Relaxed point defects in TlPb3HfNb3O13 (R3)

Each is one defect in a periodic cell, named by the atoms that it adds and removes. Nearby atoms may have rearranged, and its site needn't be the most stable one. Unless it was free, the lattice is the bulk crystal's, which may come from another functional.

Nb in place of one Pb atom (Hf4Nb13O52Pb11Tl4, charge +3), loosely relaxed in r2SCAN:
84
Lattice="0 8.8149 6.1092 7.6339 -4.4074 6.1092 7.6339 4.4074 -6.1092" pbc="T T T"
O 5.362 2.936 -2.001
O 10.06 3.185 -2.046
O 7.284 7.315 -1.705
O 9.123 5.303 -0.678
O 7.682 2.757 -0.544
O 6.265 5.189 -0.307
Nb 9.483 3.251 -0.194
Nb 11.421 0.171 -0.102
Nb 5.676 3.374 -0.108
Nb 7.821 6.497 -0.108
Tl 0.051 0.034 0.011
Tl 7.658 0.005 0.149
O 5.278 1.301 0.275
O 2.448 1.374 0.296
O 9.984 1.448 0.334
O 3.859 3.793 0.319
O 11.489 3.846 0.261
O 7.612 10.334 0.27
O 12.842 1.387 0.361
O 8.982 7.923 0.467
O 9.177 3.843 1.688
O 5.389 10.34 1.738
O 3.778 -0.475 1.776
O 11.384 -0.408 1.849
O 6.222 3.352 1.838
O 13.853 3.432 1.831
O 1.523 3.556 1.839
O 9.99 10.048 1.845
O 7.379 6.28 1.963
O 4.77 7.509 2.351
Pb 2.079 0.941 2.815
Pb 13.315 1.258 2.764
Pb 9.678 7.92 2.833
Pb 5.792 1.245 2.909
Pb 3.619 4.329 2.875
Hf 7.669 4.327 2.925
Pb 11.278 4.41 2.88
Pb 7.37 10.957 2.865
Pb 9.631 0.933 3.004
O 11.399 2.231 3.397
Nb 6.181 7.217 3.374
O 3.842 2.156 3.541
O 7.47 8.686 3.524
O 6.204 5.318 4.049
O 5.373 -1.481 4.109
O 10.03 -1.269 4.095
O 7.639 2.685 4.091
O 9.179 5.144 4.087
O 13.864 5.449 4.073
O 3.634 9.39 4.126
O 11.304 9.378 4.118
O 1.562 5.024 4.15
O 5.345 7.434 5.266
O 12.889 7.615 5.489
O 7.682 -1.692 5.576
O 6.242 0.819 5.612
O 9.125 0.821 5.608
O 11.548 4.995 5.564
O 2.421 7.363 5.631
O 3.856 4.936 5.663
O 10.059 7.443 5.662
Nb 13.22 5.834 5.875
Nb 3.928 8.85 5.932
Nb 9.501 -1.212 5.997
Nb 5.68 -0.97 5.986
Nb 7.835 2.191 6.003
Tl 11.529 2.233 6.03
Nb 1.846 5.584 5.991
Nb 9.481 5.621 5.974
Tl 3.874 2.19 6.086
Nb 5.665 5.361 6.062
O 7.662 6.061 6.316
O 6.267 3.603 6.388
O 9.108 3.566 6.405
O 7.601 1.724 7.937
O 10.022 5.653 7.911
O 5.391 5.853 7.903
Pb 5.946 3.218 8.961
Pb 9.719 3.508 8.982
Hf 3.832 6.642 9.033
Hf 11.461 6.634 9.012
Hf 7.624 0.007 9.072
Pb 7.534 6.607 9.147
O 7.675 4.451 9.714

Nb in place of one Pb atom (Hf4Nb13O52Pb11Tl4, charge +4, atomic moments summing to 0.9 μB), loosely relaxed in r2SCAN:
84
Lattice="0 8.8149 6.1092 7.6339 -4.4074 6.1092 7.6339 4.4074 -6.1092" pbc="T T T"
O 5.355 2.976 -1.998
O 10.059 3.185 -2.046
O 7.285 7.312 -1.724
O 9.108 5.302 -0.661
O 7.662 2.82 -0.537
O 6.158 5.293 -0.316
Nb 9.482 3.246 -0.187
Nb 11.434 0.173 -0.095
Nb 5.663 3.427 -0.105
Nb 7.818 6.508 -0.109
Tl 0.043 0.045 0.021
Tl 7.64 -0.001 0.098
O 5.267 1.335 0.257
O 2.462 1.381 0.28
O 9.971 1.432 0.306
O 11.491 3.846 0.252
O 3.841 3.858 0.322
O 7.604 10.324 0.277
O 12.845 1.385 0.372
O 8.969 7.93 0.463
O 9.208 3.8 1.712
O 5.381 10.336 1.748
O 3.791 -0.48 1.76
O 6.228 3.38 1.824
O 13.836 3.43 1.847
O 1.512 3.557 1.84
O 9.994 10.047 1.842
O 11.383 -0.391 1.858
O 7.389 6.262 1.957
O 4.752 7.383 2.132
Pb 2.099 0.93 2.821
Pb 13.356 1.265 2.814
Pb 9.647 7.94 2.836
Pb 5.794 1.253 2.893
Pb 3.602 4.333 2.891
Hf 7.697 4.316 2.929
Pb 11.284 4.43 2.934
Pb 7.355 10.92 2.883
Pb 9.629 0.905 3.048
Pb 7.525 -2.203 3.058
Nb 6.122 7.2 3.289
O 7.406 8.644 3.477
O 3.851 2.156 3.553
O 11.421 2.223 3.657
O 6.211 5.337 4.022
O 5.377 -1.488 4.114
O 10.02 -1.264 4.094
O 7.628 2.681 4.095
O 9.218 5.122 4.088
O 13.858 5.465 4.065
O 3.66 9.373 4.099
O 11.323 9.369 4.115
O 1.554 5.032 4.154
O 5.324 7.421 5.21
O 12.894 7.597 5.501
O 7.684 -1.682 5.586
O 6.271 0.814 5.624
O 9.166 0.843 5.601
O 11.609 4.847 5.592
O 2.409 7.373 5.624
O 3.857 4.93 5.65
O 10.114 7.394 5.658
Nb 13.246 5.823 5.89
Nb 3.949 8.857 5.922
Nb 9.501 -1.215 6.012
Nb 5.678 -0.977 5.994
Nb 7.824 2.182 6.009
Tl 11.432 2.314 5.984
Nb 1.857 5.594 5.992
Nb 9.487 5.611 5.991
Tl 3.876 2.178 6.093
Nb 5.662 5.373 6.05
O 7.677 6.048 6.304
O 9.2 3.516 6.393
O 6.299 3.619 6.373
O 7.603 1.737 7.935
O 10.02 5.653 7.915
O 5.39 5.874 7.879
Pb 5.941 3.239 8.984
Pb 9.705 3.508 9.013
Hf 3.835 6.645 9.035
Hf 11.456 6.644 9.018
Hf 7.619 0.016 9.069
O 7.672 4.462 9.734

Tl in place of one O atom (Hf4Nb12O51Pb12Tl5, charge +1), loosely relaxed in r2SCAN:
84
Lattice="0 8.8149 6.1092 7.6339 -4.4074 6.1092 7.6339 4.4074 -6.1092" pbc="T T T"
O 5.332 2.946 -2
O 9.981 3.147 -2.006
O 7.504 7.143 -2.038
O 6.162 5.256 -0.556
O 9.047 5.251 -0.553
O 7.621 2.782 -0.462
Nb 7.749 6.609 -0.167
Nb 9.459 3.21 -0.094
Nb 5.661 3.446 -0.146
Nb 3.963 0.068 -0.043
Nb 11.542 0.054 -0.028
Nb 9.411 9.966 -0.028
Tl 7.623 0.031 0.058
Tl 11.457 6.646 0.064
O 2.359 1.407 0.302
O 10.023 1.402 0.261
O 12.857 1.389 0.316
O 3.815 3.836 0.303
O 11.437 3.854 0.31
O 6.207 8.026 0.29
O 9.033 7.983 0.264
O 5.236 1.406 0.353
O 7.615 10.475 0.356
O 11.367 -0.478 1.829
O 6.098 3.505 1.843
O 13.781 3.501 1.835
O 1.522 3.647 1.805
O 9.167 3.635 1.823
O 7.545 6.125 1.77
O 5.348 10.227 1.824
O 3.682 -0.454 1.85
O 9.937 10.072 1.873
Pb 3.78 4.084 2.757
Pb 6.077 7.635 2.827
Pb 7.204 -2.029 2.899
Hf 7.615 4.419 2.947
Pb 11.218 4.383 2.945
Pb 7.433 11.033 2.914
Pb 1.987 0.883 2.97
Pb 5.846 1.209 2.98
Pb 13.401 1.338 2.961
Pb 9.615 0.943 3.062
Pb 13.071 7.625 3.134
Pb 9.657 7.871 3.053
Pb 3.104 7.049 3.455
O 3.826 2.007 3.614
O 11.424 2.216 3.636
O 7.754 8.919 3.645
O 7.519 2.682 4.041
O 5.293 -1.437 4.117
O 10.019 -1.253 4.102
O 1.489 5.249 4.121
O 9.144 5.22 4.067
O 6.21 5.394 4.081
O 13.834 5.409 4.106
O 3.704 9.315 4.137
O 11.412 9.292 4.075
O 6.149 0.834 5.546
O 9.043 0.863 5.544
O 9.972 7.486 5.533
O 7.604 -1.634 5.591
O 3.795 4.982 5.628
O 11.433 4.966 5.583
O 2.398 7.391 5.632
O 5.213 7.491 5.621
O 12.844 7.474 5.563
Nb 9.435 -1.208 5.991
Nb 5.633 -0.949 6.039
Nb 7.717 2.23 5.978
Nb 5.622 5.419 5.959
Nb 13.251 5.404 5.989
Nb 9.442 5.679 5.991
Tl 11.381 2.252 6.172
O 6.188 3.63 6.351
O 8.971 3.626 6.377
O 7.622 6.071 6.42
O 7.491 1.712 7.857
O 9.991 5.752 7.869
O 5.303 5.897 7.905
Tl 8.408 3.971 8.882
Hf 7.641 0.07 9.056
Hf 3.765 6.621 9.065
Hf 11.416 6.568 9.071
Tl 7.611 4.435 12.16

Tl in place of one O atom (Hf4Nb12O51Pb12Tl5, charge +3), loosely relaxed in r2SCAN:
84
Lattice="0 8.8149 6.1092 7.6339 -4.4074 6.1092 7.6339 4.4074 -6.1092" pbc="T T T"
Tl 8.075 4.198 -5.466
Pb 9.676 5.396 -2.93
O 5.319 2.953 -1.995
O 10.08 3.173 -2.009
O 7.566 7.062 -2.012
O 7.652 2.728 -0.543
O 6.191 5.223 -0.47
O 9.089 5.255 -0.521
Tl 7.646 0.145 -0.057
Nb 9.495 3.172 -0.12
Nb 5.637 3.429 -0.096
Nb 7.747 6.62 -0.087
Tl 11.407 6.62 0.048
Tl 3.855 6.615 0.102
O 2.411 1.365 0.192
O 10.017 1.37 0.23
O 5.266 1.346 0.25
O 12.9 1.332 0.27
O 3.829 3.82 0.32
O 11.457 3.842 0.346
O 6.238 8.012 0.288
O 9.053 7.975 0.33
O 7.67 10.435 0.286
O 3.738 -0.465 1.786
O 11.341 -0.461 1.84
O 6.172 3.403 1.836
O 1.569 3.586 1.839
O 9.183 3.585 1.816
O 7.555 6.137 1.84
O 10.024 10.062 1.83
O 5.361 10.235 1.842
O 13.754 3.453 1.878
Pb 13.289 7.145 2.669
Pb 13.409 1.275 2.928
Pb 11.251 4.273 2.872
Pb 3.617 4.354 2.922
Hf 7.62 4.386 2.909
Pb 9.6 7.956 2.896
Pb 5.796 1.294 2.999
Pb 5.847 7.539 2.987
Pb 9.667 0.954 3.051
Pb 7.365 10.972 3.056
O 3.845 2.219 3.722
O 11.454 2.176 3.667
O 7.621 8.821 3.664
O 3.714 9.233 4.014
O 10.021 -1.243 4.102
O 7.542 2.694 4.115
O 1.55 5.14 4.101
O 9.172 5.12 4.08
O 6.202 5.31 4.084
O 13.837 5.32 4.094
O 11.484 9.312 4.079
O 5.362 -1.492 4.157
O 5.258 7.433 5.544
O 6.18 0.841 5.609
O 9.074 0.837 5.604
O 3.838 4.928 5.626
O 2.34 7.433 5.596
O 10.028 7.409 5.592
O 12.876 7.435 5.632
O 7.625 -1.671 5.711
O 11.471 4.961 5.685
Nb 9.563 5.562 5.894
Nb 9.467 -1.254 6.003
Nb 5.661 -0.935 6.036
Nb 7.809 2.22 5.992
Nb 5.678 5.373 5.97
Nb 13.355 5.417 6.028
Nb 1.876 5.583 5.985
Nb 3.995 8.806 5.999
Nb 11.539 8.766 6.021
O 7.68 6.02 6.315
O 6.236 3.594 6.45
O 9.09 3.565 6.462
O 7.499 1.7 7.935
O 5.46 5.94 7.893
O 9.82 5.735 8.005
Pb 7.67 6.955 8.374
Hf 3.847 6.631 9.024
Hf 7.661 -0.052 9.072
Pb 9.66 3.614 9.08
Hf 11.439 6.617 9.067
Tl 6.566 5.15 10.526

Tl in place of one O atom (Hf4Nb12O51Pb12Tl5, charge -1), loosely relaxed in r2SCAN:
84
Lattice="0 8.8149 6.1092 7.6339 -4.4074 6.1092 7.6339 4.4074 -6.1092" pbc="T T T"
O 5.357 2.971 -2.017
O 10.011 3.139 -2.016
O 7.515 7.092 -2.018
O 7.634 2.764 -0.517
O 6.185 5.234 -0.53
O 9.058 5.238 -0.509
Nb 9.463 3.209 -0.121
Nb 5.669 3.434 -0.112
Nb 7.775 6.621 -0.108
Tl 7.642 0.006 0.046
Tl 3.834 6.593 0.015
Tl 11.441 6.631 0.035
Tl 15.175 0.024 0.101
O 2.377 1.394 0.282
O 5.236 1.39 0.309
O 10.025 1.401 0.275
O 12.866 1.353 0.279
O 3.824 3.84 0.272
O 11.438 3.842 0.323
O 6.222 7.99 0.325
O 9.045 7.99 0.271
O 7.66 10.477 0.273
O 3.68 -0.47 1.816
O 11.342 -0.461 1.817
O 13.809 3.414 1.831
O 6.169 3.5 1.81
O 1.546 3.596 1.819
O 9.154 3.576 1.823
O 7.564 6.113 1.803
O 9.986 10.074 1.806
O 5.405 10.266 1.824
Pb 2.013 0.933 2.924
Pb 9.674 1.026 2.943
Pb 5.789 1.317 2.997
Pb 13.463 1.281 2.98
Pb 3.645 4.34 2.959
Hf 7.632 4.405 2.972
Pb 11.226 4.351 2.971
Pb 5.899 7.542 3
Pb 2.558 7.615 2.983
Pb 9.584 7.901 2.953
Pb 7.448 11.008 2.953
Pb 7.461 -1.586 3.105
Pb 12.927 7.272 3.109
O 3.717 2.169 3.609
O 11.534 2.153 3.624
O 7.652 8.906 3.625
O 5.291 -1.439 4.133
O 9.991 -1.281 4.069
O 7.509 2.675 4.073
O 9.19 5.135 4.088
O 1.546 5.166 4.072
O 13.856 5.309 4.121
O 6.222 5.376 4.096
O 3.767 9.337 4.106
O 11.335 9.292 4.075
O 6.137 0.815 5.538
O 11.497 4.929 5.548
O 2.408 7.424 5.534
O 7.635 -1.595 5.59
O 9.07 0.834 5.57
O 3.833 4.961 5.588
O 9.986 7.435 5.575
O 12.819 7.425 5.586
O 5.258 7.478 5.588
Nb 9.498 -1.202 6.004
Nb 5.626 -0.956 6.036
Nb 7.768 2.207 6.016
Nb 5.673 5.394 6.033
Nb 13.296 5.359 6.034
Nb 1.854 5.638 5.986
Nb 9.491 5.62 6.012
Nb 3.979 8.84 6.022
Nb 11.541 8.838 6.014
O 6.221 3.611 6.397
O 9.042 3.555 6.404
O 7.676 6.014 6.43
O 7.452 1.582 7.82
O 10.195 5.614 7.827
O 5.313 5.911 7.875
Hf 3.816 6.606 9.049
Hf 7.639 -0.002 9.055
Hf 11.457 6.626 9.053
Tl 7.662 4.414 9.296

Tl in place of one O atom (Hf4Nb12O51Pb12Tl5, charge -3), loosely relaxed in r2SCAN:
84
Lattice="0 8.8149 6.1092 7.6339 -4.4074 6.1092 7.6339 4.4074 -6.1092" pbc="T T T"
Tl 7.633 4.405 -5.569
O 5.354 2.979 -1.997
O 9.995 3.136 -2.003
O 7.557 7.094 -2.001
O 7.637 2.767 -0.475
O 6.215 5.221 -0.467
O 9.056 5.24 -0.474
Nb 9.474 3.195 -0.099
Nb 5.664 3.425 -0.095
Nb 7.77 6.62 -0.095
O 5.25 1.385 0.345
O 10.026 1.397 0.308
O 3.83 3.849 0.317
O 11.445 3.837 0.342
O 6.218 7.984 0.338
O 9.061 7.98 0.326
O 2.397 1.407 0.353
O 12.858 1.364 0.361
O 7.654 10.441 0.353
O 11.321 -0.468 1.848
O 6.176 3.496 1.834
O 9.14 3.6 1.828
O 7.558 6.114 1.828
O 3.746 -0.426 1.884
O 13.768 3.455 1.884
O 1.562 3.644 1.85
O 10.002 10.042 1.857
O 5.382 10.198 1.876
Pb 7.34 -1.838 2.805
Pb 13.179 7.279 2.811
Pb 2.385 7.793 2.759
Pb 9.617 0.942 2.889
Pb 5.777 1.293 2.914
Pb 11.253 4.349 2.899
Pb 3.642 4.423 2.9
Pb 5.868 7.56 2.92
Pb 9.658 7.872 2.898
Pb 2.028 0.987 2.964
Pb 13.415 1.263 2.956
Hf 7.629 4.408 2.97
Pb 7.469 10.967 2.962
O 11.377 2.171 3.528
O 3.835 2.293 3.525
O 7.692 8.74 3.523
O 10.022 -1.265 4.12
O 7.508 2.698 4.107
O 9.17 5.142 4.112
O 1.526 5.174 4.122
O 6.206 5.361 4.103
O 11.353 9.315 4.12
O 5.298 -1.458 4.162
O 13.862 5.301 4.155
O 3.733 9.35 4.15
O 6.153 0.817 5.576
O 9.047 0.837 5.622
O 11.476 4.936 5.594
O 3.829 4.968 5.618
O 10.008 7.427 5.616
O 5.255 7.478 5.587
O 7.63 -1.579 5.724
O 2.449 7.409 5.741
O 12.819 7.395 5.715
Nb 9.478 -1.221 6.009
Nb 5.662 -0.969 6.036
Nb 7.761 2.203 6.004
Tl 11.466 2.184 6.045
Nb 5.659 5.401 6.01
Nb 13.285 5.382 6.035
Nb 1.843 5.636 6.008
Nb 9.487 5.629 5.999
Nb 3.966 8.821 6.03
Nb 11.594 8.821 6.007
Tl 3.8 2.208 6.062
Tl 7.65 8.833 6.065
O 6.195 3.611 6.419
O 9.042 3.558 6.434
O 7.662 6.047 6.415
O 7.422 1.621 7.864
O 10.144 5.62 7.872
O 5.315 5.965 7.869
Hf 7.644 -0.008 9.073
Hf 3.8 6.62 9.068
Hf 11.46 6.628 9.072
Tl 7.646 4.403 9.956

Tl in place of one O atom (Hf4Nb12O51Pb12Tl5, charge +2, atomic moments summing to 0.6 μB), loosely relaxed in r2SCAN:
84
Lattice="0 8.8149 6.1092 7.6339 -4.4074 6.1092 7.6339 4.4074 -6.1092" pbc="T T T"
O 5.329 2.939 -2
O 9.998 3.14 -2.003
O 7.523 7.147 -2.029
O 7.625 2.772 -0.464
O 6.18 5.248 -0.547
O 9.056 5.246 -0.544
Nb 5.663 3.438 -0.153
Nb 7.751 6.594 -0.168
Nb 9.466 3.2 -0.101
Tl 7.628 0.032 0.036
Nb 3.963 0.073 -0.022
Nb 11.558 0.054 -0.041
Nb 9.406 9.947 -0.01
Tl 11.468 6.649 0.051
O 2.359 1.411 0.328
O 10.03 1.392 0.259
O 12.866 1.384 0.324
O 3.822 3.834 0.301
O 11.443 3.843 0.317
O 6.21 8.014 0.294
O 9.039 7.981 0.27
O 5.249 1.402 0.361
O 7.61 10.466 0.374
O 11.365 -0.493 1.818
O 13.794 3.496 1.839
O 9.167 3.62 1.826
O 1.536 3.665 1.807
O 7.553 6.143 1.788
O 5.341 10.207 1.838
O 3.695 -0.456 1.864
O 6.09 3.502 1.852
O 9.939 10.066 1.887
Pb 3.779 4.134 2.742
Pb 6.038 7.607 2.83
Pb 7.198 -1.91 2.874
Pb 13.42 1.334 2.948
Hf 7.615 4.421 2.942
Pb 11.208 4.353 2.927
Pb 7.423 11.021 2.919
Pb 2.005 0.896 2.976
Pb 9.637 0.944 3.032
Pb 5.839 1.261 2.963
Pb 9.631 7.877 3.027
Pb 13.07 7.477 3.161
Pb 3.013 7.109 3.496
O 3.833 2.063 3.603
O 11.437 2.206 3.61
O 7.718 8.888 3.635
O 5.307 -1.437 4.122
O 10.015 -1.248 4.102
O 7.511 2.693 4.055
O 9.149 5.193 4.073
O 1.477 5.276 4.132
O 6.211 5.396 4.085
O 13.826 5.396 4.108
O 11.426 9.271 4.07
O 3.659 9.327 4.161
O 9.041 0.862 5.55
O 9.972 7.485 5.527
O 7.612 -1.639 5.584
O 6.148 0.834 5.562
O 3.795 5.001 5.633
O 11.437 4.961 5.586
O 5.189 7.49 5.599
O 12.861 7.463 5.552
O 2.371 7.403 5.652
Nb 9.439 -1.206 5.991
Nb 5.639 -0.957 6.046
Nb 7.71 2.212 5.97
Nb 5.628 5.423 5.964
Nb 13.254 5.387 6.014
Nb 9.459 5.686 5.968
Tl 11.372 2.251 6.168
O 6.185 3.636 6.361
O 8.965 3.617 6.41
O 7.635 6.07 6.42
O 7.483 1.728 7.876
O 9.996 5.72 7.869
O 5.352 5.923 7.92
Tl 8.294 4.09 8.718
Hf 7.653 0.068 9.056
Hf 3.783 6.604 9.072
Hf 11.403 6.565 9.073
Tl 7.671 4.419 12.143

Tl in place of one O atom (Hf4Nb12O51Pb12Tl5, charge -2, atomic moments summing to 0.5 μB), loosely relaxed in r2SCAN:
84
Lattice="0 8.8149 6.1092 7.6339 -4.4074 6.1092 7.6339 4.4074 -6.1092" pbc="T T T"
Tl 7.598 4.418 -5.716
O 5.358 2.979 -1.992
O 10.001 3.143 -1.995
O 7.542 7.09 -1.993
O 7.637 2.763 -0.474
O 6.204 5.225 -0.468
O 9.058 5.239 -0.472
Nb 9.47 3.195 -0.095
Nb 5.662 3.428 -0.089
Nb 7.775 6.619 -0.087
Tl 7.649 0.023 -0.025
O 2.382 1.404 0.329
O 10.027 1.397 0.307
O 12.861 1.356 0.341
O 3.827 3.846 0.312
O 9.055 7.984 0.323
O 7.656 10.456 0.329
O 5.243 1.387 0.355
O 11.442 3.838 0.356
O 6.219 7.986 0.353
O 11.328 -0.465 1.84
O 6.167 3.496 1.846
O 1.558 3.628 1.844
O 9.143 3.586 1.844
O 7.564 6.117 1.84
O 9.996 10.054 1.847
O 3.721 -0.429 1.877
O 13.781 3.431 1.878
O 5.399 10.219 1.873
Pb 2.49 7.772 2.772
Pb 7.317 -1.75 2.858
Pb 2.017 0.97 2.945
Pb 9.639 0.953 2.886
Pb 5.773 1.308 2.936
Pb 13.431 1.264 2.946
Pb 11.232 4.343 2.918
Pb 3.626 4.396 2.904
Pb 13.13 7.216 2.875
Pb 5.893 7.556 2.942
Pb 9.653 7.889 2.904
Pb 7.467 10.982 2.949
Hf 7.627 4.405 2.983
O 11.437 2.148 3.53
O 3.775 2.247 3.54
O 7.695 8.815 3.544
O 10.018 -1.257 4.107
O 7.497 2.7 4.126
O 9.174 5.122 4.131
O 1.538 5.164 4.111
O 6.221 5.371 4.127
O 11.338 9.31 4.109
O 3.753 9.354 4.146
O 5.287 -1.45 4.165
O 13.862 5.292 4.155
O 6.144 0.816 5.58
O 9.043 0.838 5.625
O 11.484 4.931 5.591
O 3.835 4.975 5.63
O 10.004 7.423 5.614
O 5.25 7.48 5.604
O 7.625 -1.591 5.69
O 2.424 7.426 5.696
O 12.826 7.402 5.684
Nb 9.469 -1.217 5.998
Nb 5.649 -0.962 6.044
Nb 7.76 2.208 6.024
Nb 5.665 5.4 6.031
Nb 13.284 5.372 6.043
Nb 1.846 5.646 5.996
Nb 9.485 5.626 6.015
Nb 3.968 8.827 6.032
Nb 11.587 8.817 5.998
Tl 3.796 2.214 6.083
Tl 11.476 2.169 6.051
O 6.196 3.614 6.44
O 7.672 6.047 6.444
O 9.046 3.55 6.46
O 7.396 1.609 7.871
O 10.177 5.601 7.871
O 5.338 5.976 7.895
Hf 7.646 -0.016 9.075
Hf 3.798 6.62 9.068
Hf 11.465 6.636 9.074
Tl 7.672 4.4 9.744

Tl in place of one Pb atom (Hf4Nb12O52Pb11Tl5, charge +1), loosely relaxed in r2SCAN:
84
Lattice="0 8.8149 6.1092 7.6339 -4.4074 6.1092 7.6339 4.4074 -6.1092" pbc="T T T"
Tl 7.629 4.415 -6.073
O 5.33 2.96 -1.975
O 10.025 3.133 -2.002
O 7.472 7.146 -1.965
O 7.64 2.77 -0.468
O 9.085 5.247 -0.509
O 6.193 5.243 -0.443
Nb 9.479 3.17 -0.116
Nb 5.653 3.435 -0.099
Nb 7.809 6.598 -0.139
Tl 7.609 -0.018 0.028
Tl 3.863 6.626 0.076
O 2.399 1.407 0.329
O 5.223 1.38 0.333
O 10.024 1.383 0.305
O 12.861 1.355 0.341
O 11.463 3.83 0.315
O 3.826 3.868 0.331
O 9.055 7.98 0.331
O 7.64 10.443 0.34
O 6.193 7.983 0.526
O 3.729 -0.462 1.842
O 9.184 3.609 1.841
O 7.652 6.115 1.833
O 11.346 -0.453 1.865
O 6.159 3.448 1.863
O 13.788 3.442 1.857
O 1.532 3.617 1.855
O 9.989 10.042 1.854
O 5.367 10.189 1.899
Tl 6.11 7.466 2.793
Pb 2.062 0.926 2.893
Pb 5.787 1.294 2.882
Pb 13.408 1.305 2.913
Pb 11.234 4.344 2.944
Pb 3.614 4.356 2.923
Hf 7.652 4.373 2.948
Pb 9.652 7.913 2.851
Pb 7.369 10.989 2.892
Pb 9.687 0.918 2.973
O 3.826 2.184 3.578
O 7.597 8.796 3.567
O 11.449 2.195 3.681
O 6.143 5.512 3.979
O 5.35 -1.482 4.121
O 10.021 -1.251 4.125
O 7.502 2.715 4.132
O 9.156 5.112 4.139
O 1.502 5.163 4.125
O 3.677 9.312 4.111
O 11.369 9.305 4.119
O 13.824 5.308 4.158
O 7.646 -1.654 5.631
O 6.192 0.813 5.645
O 9.065 0.852 5.632
O 3.827 4.978 5.608
O 10.019 7.414 5.638
O 5.26 7.478 5.597
O 11.463 4.928 5.659
O 2.368 7.434 5.654
O 12.868 7.412 5.685
Nb 9.476 -1.218 6.019
Nb 5.658 -0.984 6.003
Nb 7.778 2.212 6.007
Nb 5.642 5.437 5.986
Nb 13.273 5.419 6.019
Nb 1.832 5.636 5.996
Nb 9.466 5.627 6.012
Nb 3.958 8.827 5.985
Nb 11.571 8.829 6.013
Tl 3.844 2.192 6.128
O 6.212 3.649 6.368
O 7.637 6.056 6.386
O 9.053 3.563 6.47
O 5.354 5.826 7.914
O 7.492 1.756 7.963
O 9.957 5.669 7.971
Pb 5.871 3.17 9.004
Pb 9.615 3.52 9.024
Pb 7.431 6.576 9.041
Hf 7.62 0.011 9.053
Hf 3.811 6.614 9.062
Hf 11.436 6.612 9.07
O 7.622 4.415 9.688

Pb in place of one O atom (Hf4Nb12O51Pb13Tl4, charge +2), loosely relaxed in r2SCAN:
84
Lattice="0 8.8149 6.1092 7.6339 -4.4074 6.1092 7.6339 4.4074 -6.1092" pbc="T T T"
Pb 7.433 2.292 -3.177
Pb 9.591 5.262 -3.126
O 5.31 2.929 -2.001
O 9.981 3.133 -1.996
O 7.528 7.162 -2.041
O 6.166 5.261 -0.559
O 9.047 5.255 -0.561
O 7.611 2.784 -0.488
Nb 5.668 3.454 -0.166
Nb 7.754 6.609 -0.186
Nb 9.455 3.197 -0.086
Tl 7.587 0.018 0.004
Nb 11.55 0.049 -0.045
Nb 3.903 0.13 -0.014
Tl 11.433 6.65 0.026
Nb 9.347 9.979 0
O 2.342 1.429 0.339
O 10.008 1.402 0.305
O 12.846 1.399 0.345
O 3.809 3.834 0.281
O 11.424 3.855 0.322
O 6.204 8.047 0.263
O 9.025 7.992 0.295
O 5.228 1.412 0.38
O 7.569 10.491 0.393
O 11.334 -0.495 1.831
O 6.082 3.495 1.833
O 13.776 3.525 1.847
O 9.129 3.648 1.819
O 1.509 3.676 1.797
O 7.537 6.15 1.765
O 5.321 10.189 1.836
O 3.701 -0.44 1.88
O 9.964 10.07 1.878
Pb 3.759 3.997 2.673
Pb 6.137 7.792 2.677
Pb 5.827 1.147 2.931
Pb 13.4 1.362 2.933
Hf 7.566 4.449 2.926
Pb 11.201 4.376 2.913
Pb 9.642 0.927 2.978
Pb 13.25 7.634 3.032
Pb 9.714 7.923 3
O 3.825 1.962 3.576
O 11.414 2.219 3.603
O 7.798 8.978 3.574
Pb 3.519 6.791 3.818
O 5.315 -1.428 4.126
O 9.996 -1.265 4.103
O 7.497 2.717 4.066
O 9.099 5.195 4.089
O 6.166 5.383 4.093
O 13.815 5.418 4.103
O 11.396 9.313 4.106
O 1.459 5.281 4.153
O 3.636 9.318 4.16
O 7.593 -1.629 5.608
O 6.15 0.841 5.601
O 9.021 0.867 5.559
O 11.396 4.984 5.595
O 3.784 5.055 5.6
O 5.117 7.487 5.608
O 9.962 7.489 5.554
O 12.836 7.473 5.595
O 2.335 7.416 5.697
Nb 7.677 2.203 5.928
Nb 9.431 5.697 5.946
Nb 9.412 -1.182 5.978
Nb 5.619 -0.965 6.044
Nb 5.66 5.407 5.987
Nb 13.217 5.435 5.967
Tl 11.369 2.247 6.177
O 6.153 3.617 6.38
O 8.931 3.632 6.431
O 7.596 6.094 6.405
O 7.504 1.796 7.913
O 9.922 5.716 7.899
O 5.325 5.862 7.936
Pb 8.812 3.771 8.751
Pb 7.283 6.655 9.022
Hf 7.646 0.091 9.057
Hf 3.789 6.626 9.075
Hf 11.395 6.553 9.068
Tl 7.613 4.439 12.111
